Relaxed structures from a DFT study of the gas-phase reaction Si(CH3)3(N(CH3)2) + Si(O)(OSiH3)3 → Si(CH3)3(N(CH2)(CH3)) + Si(OH)(OSiH3)3; second reactant: a molecular model of a non-bridging oxygen, surface modeled: silica

They can include metastable forms and fragments. Learned potentials proposed many of the starting structures.

The products' complex (5 C, 24 H, 1 N, 4 O and 5 Si atoms, doublet), relaxed in ωB97X-D3(BJ):
39
pbc="F F F"
C 1.744 1.921 0.049
H 1.504 1.986 -1.026
H 0.951 2.442 0.601
H 2.698 2.451 0.222
N 1.824 0.529 0.466
C 2.606 -0.299 -0.313
H 3.316 0.171 -1.002
H 2.849 -1.286 0.084
H 1.219 -0.728 -1.651
Si 1.187 0.037 2.038
C -0.491 0.818 2.281
H -1.122 0.707 1.387
H -1.001 0.335 3.13
H -0.416 1.892 2.511
C 1.097 -1.824 2.07
H 2.098 -2.282 2.106
H 0.56 -2.215 1.194
H 0.554 -2.145 2.974
C 2.347 0.648 3.373
H 1.973 0.376 4.373
H 2.449 1.744 3.34
H 3.351 0.209 3.254
O 0.439 -0.81 -2.246
Si -1.033 -0.526 -1.644
O -2.096 -0.808 -2.842
Si -1.987 -1.513 -4.325
H -1.159 -0.681 -5.234
H -1.395 -2.87 -4.216
H -3.364 -1.616 -4.868
O -1.353 -1.487 -0.371
Si -2.664 -1.793 0.568
H -3.515 -0.581 0.683
H -3.461 -2.899 -0.02
H -2.186 -2.192 1.914
O -1.239 1.006 -1.131
Si -1.512 2.479 -1.792
H -1.361 3.491 -0.716
H -2.884 2.553 -2.353
H -0.526 2.758 -2.868
